Relaxed point defects in CaYScO4 (Pnma)

Each is one defect in a periodic cell, named by the atoms that it adds and removes. Nearby atoms may have rearranged, and its site needn't be the most stable one. Unless it was free, the lattice is the bulk crystal's, which may come from another functional.

One interstitial K atom (Ca12KO48Sc12Y12, charge +1), loosely relaxed in r2SCAN:
85
Lattice="0 -9.7757 0 9.3665 -3.2586 0 0 -3.2586 11.5086" pbc="T T T"
O 1.422 -7.368 0.109
O 1.349 -0.779 0.138
O 1.074 -4.075 0.302
O 4.016 -4.074 0.921
O 4.065 -10.598 0.972
O 4.067 -7.329 1.049
Y 5.656 -2.447 1.249
Sc 8.774 -10.657 1.35
Y 5.559 -9.01 1.338
Y 5.57 -5.648 1.318
Sc 8.795 -4.013 1.341
Ca 2.442 -2.411 1.732
Ca 2.374 -8.979 1.752
Sc 9.041 -7.321 1.843
Ca 2.397 -5.737 1.752
O 6.886 -10.611 2.236
O 6.976 -7.326 2.186
O 6.88 -4.058 2.233
O 0.12 -8.955 2.451
O 0.11 -5.841 2.517
O 0.127 -2.304 2.519
O 4.688 -12.236 3.319
O 4.721 -5.692 3.348
O 4.756 -8.953 3.378
O 2.139 -4.088 3.513
O 2.204 -10.568 3.586
O 2.21 -7.335 3.585
Ca 7.069 -12.221 4.074
Ca 7.1 -9.005 4.077
Ca 7.077 -5.669 4.067
Sc 4.074 -10.599 4.401
Sc 4.065 -7.315 4.424
Sc 4.033 -4.082 4.403
Y 0.949 -8.955 4.544
Y 0.999 -5.73 4.598
Y 1.013 -2.422 4.583
O 8.749 -7.335 4.735
O 8.715 -13.842 4.851
O 8.722 -10.592 4.872
O 5.848 -10.607 5.547
O 5.923 -7.307 5.578
O 5.852 -4.087 5.569
O 3.308 -12.258 5.768
O 3.348 -8.911 5.795
O 3.339 -5.712 5.808
O 0.687 -8.955 6.798
Sc 5.176 -8.905 6.827
O 0.665 -5.702 6.802
O 0.642 -2.46 6.764
Sc 5.142 -12.294 6.852
Y 8.442 -13.847 7.041
Y 8.42 -7.332 6.984
Sc 5.234 -5.69 7
Y 8.531 -10.597 7.091
Ca 2.315 -7.329 7.495
Ca 2.213 -10.59 7.563
Ca 2.215 -4.078 7.559
O 7.065 -12.238 7.749
O 7.085 -8.954 7.739
O 7.13 -5.703 7.864
O 4.447 -10.588 7.959
O 4.577 -7.343 8.042
O 4.537 -4.076 8.062
Ca 6.262 -10.588 9.046
O 9.344 -13.867 9.12
O 9.327 -7.326 9.106
O 9.154 -10.59 9.29
O 2.471 -12.234 9.369
O 2.459 -8.923 9.426
O 2.474 -5.733 9.417
Ca 7.021 -13.873 9.809
Ca 7.059 -7.308 9.809
Y 3.77 -13.848 10.25
Y 3.851 -7.333 10.187
Sc 0.593 -12.241 10.263
Sc 0.554 -8.99 10.294
Sc 0.573 -5.664 10.307
Y 3.551 -10.597 10.411
O 5.311 -12.179 10.531
O 5.334 -9.015 10.521
O 5.391 -5.695 10.513
K 7.362 -10.606 11.222
O 8.127 -15.482 11.443
O 8.216 -12.703 11.386
O 8.201 -8.504 11.401

One interstitial K atom (Ca12KO48Sc12Y12, charge -1), loosely relaxed in r2SCAN:
85
Lattice="0 -9.7757 0 9.3665 -3.2586 0 0 -3.2586 11.5086" pbc="T T T"
O 1.184 -0.822 0.04
O 1.099 -7.325 0.06
O 1.227 -4.09 0.092
Y 6.047 -8.958 0.636
O 3.908 -7.311 0.828
O 3.96 -10.578 0.874
O 4.006 -4.076 0.962
Y 5.616 -5.782 1.19
Sc 8.701 -4.096 1.243
Y 5.644 -2.362 1.168
Sc 8.705 -10.605 1.27
Ca 2.068 -8.949 1.285
Sc 8.802 -7.303 1.291
Ca 2.393 -5.698 1.691
Ca 2.45 -2.431 1.732
O 6.859 -4.085 2.139
O 6.905 -7.389 2.23
O 6.866 -10.519 2.269
O 0.069 -8.967 2.331
O 0.121 -2.427 2.339
O 0.095 -5.712 2.355
K 4.252 -8.932 2.643
O 4.765 -12.154 3.42
O 4.765 -5.785 3.427
O 2.343 -10.584 3.628
O 2.342 -7.346 3.613
O 2.264 -4.065 3.58
Ca 7.294 -8.958 3.891
Ca 7.111 -12.217 4.003
Ca 7.075 -5.713 4.022
Y 1.029 -8.962 4.519
Y 1.01 -5.707 4.504
Sc 4.159 -4.07 4.459
Y 0.946 -2.44 4.473
O 8.741 -13.855 4.728
O 8.812 -10.591 4.718
O 5.191 -8.964 4.719
O 8.793 -7.33 4.729
Sc 4.119 -10.757 4.773
Sc 4.095 -7.178 4.773
O 5.969 -4.089 5.681
O 6.174 -10.952 5.798
O 6.161 -6.997 5.809
O 3.404 -12.292 5.907
O 3.371 -5.642 5.89
O 3.075 -8.949 5.99
O 0.509 -8.978 6.723
O 0.612 -5.708 6.694
O 0.623 -2.441 6.698
Y 8.364 -13.858 6.95
Y 8.333 -10.62 6.911
Sc 5.257 -8.937 6.899
Y 8.36 -7.323 6.938
Sc 5.322 -12.257 7.147
Sc 5.309 -5.693 7.136
Ca 2.168 -10.558 7.511
Ca 2.158 -7.36 7.541
Ca 2.238 -4.083 7.468
O 7.104 -8.953 7.833
O 7.18 -12.266 7.999
O 4.534 -10.532 7.984
O 4.52 -7.373 8.031
O 7.172 -5.696 8.02
O 4.53 -4.102 8.119
O 9.299 -13.847 9.071
O 9.281 -10.575 9.092
O 9.253 -7.372 9.073
O 2.422 -8.962 9.346
O 2.435 -5.708 9.341
O 2.422 -12.211 9.357
Ca 6.985 -13.91 9.743
Ca 7.001 -10.507 9.678
Ca 6.95 -7.341 9.77
Sc 0.485 -12.241 10.104
Y 3.793 -10.566 10.124
Y 3.747 -13.861 10.19
O 5.336 -12.191 10.178
Sc 0.551 -8.959 10.186
Y 3.737 -7.335 10.248
Sc 0.561 -5.705 10.208
O 5.307 -5.78 10.439
O 5.337 -8.906 10.453
O 8.067 -12.184 11.335
O 8.055 -15.535 11.371
O 8.077 -8.952 11.394

One interstitial K atom (Ca12KO48Sc12Y12, atomic moments summing to 0.7 μB), loosely relaxed in r2SCAN:
85
Lattice="0 -9.7757 0 9.3665 -3.2586 0 0 -3.2586 11.5086" pbc="T T T"
O 1.192 -0.827 0.043
O 1.123 -7.318 0.065
O 1.244 -4.091 0.095
Y 6.016 -8.991 0.71
O 3.979 -7.339 0.821
O 4.025 -10.544 0.869
O 4.031 -4.073 0.968
Y 5.583 -5.74 1.237
Sc 8.712 -4.102 1.244
Y 5.652 -2.365 1.172
Sc 8.733 -10.611 1.266
Ca 2.062 -8.956 1.268
Sc 8.825 -7.298 1.276
Ca 2.386 -5.706 1.688
Ca 2.462 -2.429 1.746
O 6.871 -7.406 2.128
O 6.852 -4.083 2.13
O 6.855 -10.504 2.227
O 0.069 -8.97 2.32
O 0.078 -5.711 2.344
O 0.123 -2.428 2.332
K 4.176 -8.913 2.677
O 4.767 -12.166 3.412
O 4.761 -5.785 3.428
O 2.338 -10.589 3.63
O 2.323 -7.329 3.608
O 2.256 -4.066 3.576
Ca 7.296 -8.954 3.889
Ca 7.104 -12.221 4.019
Ca 7.06 -5.707 4.049
Y 1.022 -8.965 4.514
Y 0.998 -5.698 4.504
Sc 4.147 -4.077 4.472
Y 0.937 -2.434 4.473
O 8.729 -13.858 4.722
O 8.802 -10.586 4.699
O 5.196 -8.97 4.705
O 8.769 -7.324 4.715
Sc 4.13 -10.769 4.764
Sc 4.078 -7.184 4.793
O 5.967 -4.096 5.678
O 6.174 -10.961 5.791
O 6.146 -7.001 5.815
O 3.407 -12.29 5.906
O 3.371 -5.642 5.905
O 3.081 -8.907 5.979
O 0.513 -8.975 6.713
O 0.607 -5.703 6.688
O 0.623 -2.445 6.698
Y 8.339 -10.623 6.892
Sc 5.268 -8.935 6.894
Y 8.358 -7.325 6.938
Y 8.371 -13.853 6.951
Sc 5.324 -12.254 7.145
Sc 5.312 -5.693 7.15
Ca 2.169 -10.547 7.491
Ca 2.156 -7.353 7.546
Ca 2.243 -4.077 7.454
O 7.109 -8.966 7.838
O 7.18 -12.258 8.004
O 4.53 -10.529 7.983
O 7.177 -5.694 8.028
O 4.543 -7.379 8.061
O 4.54 -4.094 8.132
O 9.298 -13.844 9.077
O 9.286 -10.575 9.085
O 9.249 -7.376 9.08
O 2.422 -8.962 9.345
O 2.447 -5.711 9.348
O 2.426 -12.218 9.365
Ca 6.986 -13.902 9.736
Ca 7.01 -10.516 9.655
Ca 6.947 -7.35 9.754
Sc 0.481 -12.242 10.091
Y 3.781 -10.568 10.117
Y 3.745 -13.864 10.182
O 5.349 -12.167 10.222
Sc 0.544 -8.954 10.184
Y 3.737 -7.344 10.238
Sc 0.566 -5.711 10.203
O 5.356 -8.956 10.5
O 5.308 -5.777 10.455
O 8.043 -12.173 11.346
O 8.053 -15.528 11.373
O 8.079 -8.974 11.392
